Relaxed surfaces of Al2SiTe (C2/m)

Miller indices refer to the conventional cell with roughly a = 7.2 Å, b = 4.1 Å, c = 14.4 Å, beta = 90.5°. A slab's termination, or an adsorbate's site, needn't be the most stable one. Unless it was free, the lattice is the bulk crystal's, which may come from another functional.

A (001) slab (4 Al, 2 Si and 2 Te atoms), relaxed in r2SCAN with the first 4 atoms held:
8
Lattice="4.1391 0 0 -2.0301 3.607 0 0 0 24.6731" pbc="T T F"
Si 2.337 1.053 10.751
Al 0.228 2.287 11.319
Al 1.881 1.32 13.354
Si -0.228 2.554 13.922
Te -0.058 2.454 7.13
Al 2.002 1.25 8.364
Al 0.107 2.357 16.309
Te 2.167 1.153 17.543
